Relaxed structures from a DFT study of these cases, among others:
- a bilayer of WSSe (S-W-Se from the bottom) on MoSSe (S-Mo-Se from the bottom) in AbA BaB stacking; sites lettered from the bottom, anions in capitals, strained to a common lattice
- a bilayer of WSSe (S-W-Se from the bottom) on MoSSe (S-Mo-Se from the bottom) in AbA CbC stacking; sites lettered from the bottom, anions in capitals, strained to a common lattice
- a bilayer of WSSe (S-W-Se from the bottom) on MoSSe (S-Mo-Se from the bottom) midway between AbA BaB and AbA CbC stacking; sites lettered from the bottom, anions in capitals, strained to a common lattice
- a bilayer of WSSe (S-W-Se from the bottom) on MoSSe (S-Mo-Se from the bottom) in AbA AcA stacking; sites lettered from the bottom, anions in capitals, strained to a common lattice
- a bilayer of WSSe (S-W-Se from the bottom) on MoSSe (S-Mo-Se from the bottom) sliding from AbA BaB to AbA CbC stacking; sites lettered from the bottom, anions in capitals, strained to a common lattice
- a bilayer of WSSe (S-W-Se from the bottom) on MoSSe (S-Mo-Se from the bottom) with its upper layer shifted 1/6 of the cell's long diagonal from AbA AcA stacking; sites lettered from the bottom, anions in capitals, strained to a common lattice
- a bilayer of WSSe (S-W-Se from the bottom) on MoSSe (S-Mo-Se from the bottom) with its upper layer shifted 5/12 of the cell's long diagonal from AbA AcA stacking; sites lettered from the bottom, anions in capitals, strained to a common lattice
- a bilayer of WSSe (S-W-Se from the bottom) on MoSSe (S-Mo-Se from the bottom) with its upper layer shifted 7/12 of the cell's long diagonal from AbA AcA stacking; sites lettered from the bottom, anions in capitals, strained to a common lattice

They can include metastable forms, forms that only their symmetry keeps from distorting, and reference structures, such as a clean host or a free molecule. Many lattices were held, and may come from another functional.

A free-standing sheet (1 Mo, 2 S, 2 Se and 1 W atoms), relaxed in r2SCAN+rVV10:
6
Lattice="2.8026 -1.6181 0 2.8026 1.6181 0 0 0 24" pbc="T T F"
S 0 0 6.89
Mo 1.868 0 8.415
Se 0 0 10.11
S 0 0 13.877
W 3.737 0 15.41
Se 0 0 17.11

A free-standing sheet (1 Mo, 2 S, 2 Se and 1 W atoms), relaxed in r2SCAN+rVV10 with the layers' lateral shift held:
6
Lattice="2.8026 -1.6181 0 2.8026 1.6181 0 0 0 24" pbc="T T F"
S 0.002 0 7.01
Mo 1.869 0 8.536
Se 5.603 0 10.231
S 0.936 0 13.757
W 4.671 0 15.289
Se 0.932 0 16.99

A free-standing sheet (1 Mo, 2 S, 2 Se and 1 W atoms), relaxed in r2SCAN+rVV10:
6
Lattice="2.8026 -1.6181 0 2.8026 1.6181 0 0 0 24" pbc="T T F"
S 0 0 7.173
Mo 1.868 0 8.698
Se 0 0 10.393
S 1.868 0 13.594
W 0 0 15.127
Se 1.868 0 16.827

A free-standing sheet (1 Mo, 2 S, 2 Se and 1 W atoms), relaxed in r2SCAN+rVV10 with the layers' lateral shift held:
6
Lattice="2.8026 -1.6181 0 2.8026 1.6181 0 0 0 24" pbc="T T F"
S 5.604 0 7.142
Mo 1.868 0 8.668
Se 0.001 0 10.363
S 2.334 0 13.624
W 0.467 0 15.157
Se 2.337 0 16.858

A free-standing sheet (1 Mo, 2 S, 2 Se and 1 W atoms), relaxed in r2SCAN+rVV10 with the layers' lateral shift held:
6
Lattice="2.8026 -1.6181 0 2.8026 1.6181 0 0 0 24" pbc="T T F"
S 5.604 0 7.11
Mo 1.869 0 8.635
Se 0 0 10.33
S 2.802 0 13.657
W 0.934 0 15.189
Se 2.803 0 16.89

A free-standing sheet (1 Mo, 2 S, 2 Se and 1 W atoms), relaxed in r2SCAN+rVV10 with the layers' lateral shift held:
6
Lattice="2.8026 -1.6181 0 2.8026 1.6181 0 0 0 24" pbc="T T F"
S 0 0 7.115
Mo 1.869 0 8.64
Se 5.604 0 10.335
S 3.27 0 13.652
W 1.401 0 15.184
Se 3.269 0 16.885

A free-standing sheet (1 Mo, 2 S, 2 Se and 1 W atoms), relaxed in r2SCAN+rVV10:
6
Lattice="2.8026 -1.6181 0 2.8026 1.6181 0 0 0 24" pbc="T T F"
S 0 0 7.133
Mo 1.868 0 8.659
Se 0 0 10.353
S 3.737 0 13.634
W 1.868 0 15.166
Se 3.737 0 16.867

A free-standing sheet (1 Mo, 2 S, 2 Se and 1 W atoms), relaxed in r2SCAN+rVV10 with the layers' lateral shift held:
6
Lattice="2.8026 -1.6181 0 2.8026 1.6181 0 0 0 24" pbc="T T F"
S 5.603 0 6.999
Mo 1.868 0 8.524
Se 0.002 0 10.219
S 4.669 0 13.768
W 2.803 0 15.3
Se 4.673 0 17.001

A free-standing sheet (1 Mo, 2 S, 2 Se and 1 W atoms), relaxed in rev-vdW-DF2:
6
Lattice="2.7979 -1.6154 0 2.7979 1.6154 0 0 0 24" pbc="T T F"
S 0 0 6.901
Mo 1.865 0 8.437
Se 0 0 10.15
S 0 0 13.831
W 3.731 0 15.378
Se 0 0 17.099

A free-standing sheet (1 Mo, 2 S, 2 Se and 1 W atoms), relaxed in rev-vdW-DF2 with the layers' lateral shift held:
6
Lattice="2.7979 -1.6154 0 2.7979 1.6154 0 0 0 24" pbc="T T F"
S 0.002 0 7.016
Mo 1.865 0 8.552
Se 5.593 0 10.265
S 0.935 0 13.716
W 4.663 0 15.263
Se 0.93 0 16.984

A free-standing sheet (1 Mo, 2 S, 2 Se and 1 W atoms), relaxed in rev-vdW-DF2:
6
Lattice="2.7979 -1.6154 0 2.7979 1.6154 0 0 0 24" pbc="T T F"
S 0 0 7.183
Mo 1.865 0 8.719
Se 0 0 10.433
S 1.865 0 13.548
W 0 0 15.096
Se 1.865 0 16.817

A free-standing sheet (1 Mo, 2 S, 2 Se and 1 W atoms), relaxed in rev-vdW-DF2 with the layers' lateral shift held:
6
Lattice="2.7979 -1.6154 0 2.7979 1.6154 0 0 0 24" pbc="T T F"
S 5.594 0 7.152
Mo 1.865 0 8.688
Se 0.001 0 10.401
S 2.33 0 13.58
W 0.466 0 15.127
Se 2.333 0 16.848

A free-standing sheet (1 Mo, 2 S, 2 Se and 1 W atoms), relaxed in rev-vdW-DF2 with the layers' lateral shift held:
6
Lattice="2.7979 -1.6154 0 2.7979 1.6154 0 0 0 24" pbc="T T F"
S 5.595 0 7.117
Mo 1.866 0 8.653
Se 0 0 10.366
S 2.797 0 13.615
W 0.932 0 15.163
Se 2.799 0 16.884

A free-standing sheet (1 Mo, 2 S, 2 Se and 1 W atoms), relaxed in rev-vdW-DF2 with the layers' lateral shift held:
6
Lattice="2.7979 -1.6154 0 2.7979 1.6154 0 0 0 24" pbc="T T F"
S 0 0 7.122
Mo 1.866 0 8.659
Se 5.595 0 10.371
S 3.265 0 13.61
W 1.399 0 15.157
Se 3.264 0 16.878

A free-standing sheet (1 Mo, 2 S, 2 Se and 1 W atoms), relaxed in rev-vdW-DF2:
6
Lattice="2.7979 -1.6154 0 2.7979 1.6154 0 0 0 24" pbc="T T F"
S 0 0 7.144
Mo 1.865 0 8.68
Se 0 0 10.392
S 3.731 0 13.589
W 1.865 0 15.135
Se 3.731 0 16.857

A free-standing sheet (1 Mo, 2 S, 2 Se and 1 W atoms), relaxed in rev-vdW-DF2 with the layers' lateral shift held:
6
Lattice="2.7979 -1.6154 0 2.7979 1.6154 0 0 0 24" pbc="T T F"
S 5.594 0 7.003
Mo 1.865 0 8.539
Se 0.002 0 10.252
S 4.661 0 13.729
W 2.798 0 15.276
Se 4.665 0 16.997

A free-standing sheet (1 Mo, 2 S, 2 Se and 1 W atoms), relaxed in optB86b-vdW:
6
Lattice="2.796 -1.6143 0 2.796 1.6143 0 0 0 24" pbc="T T F"
S 0 0 6.896
Mo 1.864 0 8.433
Se 0 0 10.146
S 0 0 13.835
W 3.728 0 15.382
Se 0 0 17.104

A free-standing sheet (1 Mo, 2 S, 2 Se and 1 W atoms), relaxed in optB86b-vdW with the layers' lateral shift held:
6
Lattice="2.796 -1.6143 0 2.796 1.6143 0 0 0 24" pbc="T T F"
S 0.002 0 7.009
Mo 1.864 0 8.546
Se 5.589 0 10.259
S 0.934 0 13.722
W 4.66 0 15.269
Se 0.93 0 16.991

A free-standing sheet (1 Mo, 2 S, 2 Se and 1 W atoms), relaxed in optB86b-vdW:
6
Lattice="2.796 -1.6143 0 2.796 1.6143 0 0 0 24" pbc="T T F"
S 0 0 7.173
Mo 1.864 0 8.71
Se 0 0 10.424
S 1.864 0 13.557
W 0 0 15.106
Se 1.864 0 16.827

A free-standing sheet (1 Mo, 2 S, 2 Se and 1 W atoms), relaxed in optB86b-vdW with the layers' lateral shift held:
6
Lattice="2.796 -1.6143 0 2.796 1.6143 0 0 0 24" pbc="T T F"
S 5.591 0 7.144
Mo 1.864 0 8.68
Se 0.001 0 10.394
S 2.329 0 13.587
W 0.466 0 15.135
Se 2.331 0 16.857

A free-standing sheet (1 Mo, 2 S, 2 Se and 1 W atoms), relaxed in optB86b-vdW with the layers' lateral shift held:
6
Lattice="2.796 -1.6143 0 2.796 1.6143 0 0 0 24" pbc="T T F"
S 5.591 0 7.107
Mo 1.864 0 8.644
Se 0 0 10.357
S 2.795 0 13.624
W 0.932 0 15.171
Se 2.797 0 16.893

A free-standing sheet (1 Mo, 2 S, 2 Se and 1 W atoms), relaxed in optB86b-vdW with the layers' lateral shift held:
6
Lattice="2.796 -1.6143 0 2.796 1.6143 0 0 0 24" pbc="T T F"
S 0 0 7.114
Mo 1.864 0 8.651
Se 5.591 0 10.364
S 3.262 0 13.617
W 1.398 0 15.164
Se 3.262 0 16.886

A free-standing sheet (1 Mo, 2 S, 2 Se and 1 W atoms), relaxed in optB86b-vdW:
6
Lattice="2.796 -1.6143 0 2.796 1.6143 0 0 0 24" pbc="T T F"
S 0 0 7.134
Mo 1.864 0 8.671
Se 0 0 10.383
S 3.728 0 13.597
W 1.864 0 15.145
Se 3.728 0 16.867

A free-standing sheet (1 Mo, 2 S, 2 Se and 1 W atoms), relaxed in optB86b-vdW with the layers' lateral shift held:
6
Lattice="2.796 -1.6143 0 2.796 1.6143 0 0 0 24" pbc="T T F"
S 5.59 0 6.996
Mo 1.864 0 8.532
Se 0.002 0 10.246
S 4.658 0 13.735
W 2.796 0 15.283
Se 4.662 0 17.004

A free-standing sheet (1 Mo, 2 S, 2 Se and 1 W atoms), relaxed in LDA:
6
Lattice="2.7595 -1.5932 0 2.7595 1.5932 0 0 0 24" pbc="T T F"
S 0 0 6.931
Mo 1.84 0 8.451
Se 0 0 10.148
S 0 0 13.83
W 3.679 0 15.363
Se 0 0 17.069

A free-standing sheet (1 Mo, 2 S, 2 Se and 1 W atoms), relaxed in LDA with the layers' lateral shift held:
6
Lattice="2.7595 -1.5932 0 2.7595 1.5932 0 0 0 24" pbc="T T F"
S 0.002 0 7.062
Mo 1.84 0 8.583
Se 5.517 0 10.279
S 0.922 0 13.698
W 4.599 0 15.232
Se 0.918 0 16.938

A free-standing sheet (1 Mo, 2 S, 2 Se and 1 W atoms), relaxed in LDA:
6
Lattice="2.7595 -1.5932 0 2.7595 1.5932 0 0 0 24" pbc="T T F"
S 0 0 7.269
Mo 1.84 0 8.79
Se 0 0 10.487
S 1.84 0 13.489
W 0 0 15.025
Se 1.84 0 16.731

A free-standing sheet (1 Mo, 2 S, 2 Se and 1 W atoms), relaxed in LDA with the layers' lateral shift held:
6
Lattice="2.7595 -1.5932 0 2.7595 1.5932 0 0 0 24" pbc="T T F"
S 5.517 0 7.232
Mo 1.84 0 8.752
Se 0.001 0 10.449
S 2.298 0 13.528
W 0.46 0 15.063
Se 2.301 0 16.768

A free-standing sheet (1 Mo, 2 S, 2 Se and 1 W atoms), relaxed in LDA with the layers' lateral shift held:
6
Lattice="2.7595 -1.5932 0 2.7595 1.5932 0 0 0 24" pbc="T T F"
S 5.518 0 7.184
Mo 1.84 0 8.705
Se 0.001 0 10.402
S 2.759 0 13.575
W 0.919 0 15.11
Se 2.761 0 16.816

A free-standing sheet (1 Mo, 2 S, 2 Se and 1 W atoms), relaxed in LDA with the layers' lateral shift held:
6
Lattice="2.7595 -1.5932 0 2.7595 1.5932 0 0 0 24" pbc="T T F"
S 0 0 7.184
Mo 1.84 0 8.705
Se 0 0 10.401
S 3.219 0 13.576
W 1.38 0 15.11
Se 3.219 0 16.816

A free-standing sheet (1 Mo, 2 S, 2 Se and 1 W atoms), relaxed in LDA:
6
Lattice="2.7595 -1.5932 0 2.7595 1.5932 0 0 0 24" pbc="T T F"
S 0 0 7.206
Mo 1.84 0 8.728
Se 0 0 10.423
S 3.679 0 13.553
W 1.84 0 15.087
Se 3.679 0 16.794

A free-standing sheet (1 Mo, 2 S, 2 Se and 1 W atoms), relaxed in LDA with the layers' lateral shift held:
6
Lattice="2.7595 -1.5932 0 2.7595 1.5932 0 0 0 24" pbc="T T F"
S 5.518 0 7.042
Mo 1.84 0 8.563
Se 0.001 0 10.259
S 4.598 0 13.718
W 2.759 0 15.252
Se 4.6 0 16.958

A free-standing sheet (1 Mo, 2 S, 2 Se and 1 W atoms), relaxed in r2SCAN+rVV10 with the layers' lateral shift held:
6
Lattice="2.8026 -1.6181 0 2.8026 1.6181 0 0 0 24" pbc="T T F"
S 2.802 1.616 7.063
Mo 1.869 0 8.588
Se 2.803 -1.615 10.283
S 2.802 0.402 13.704
W 0.934 0.405 15.237
Se 2.803 0.407 16.938
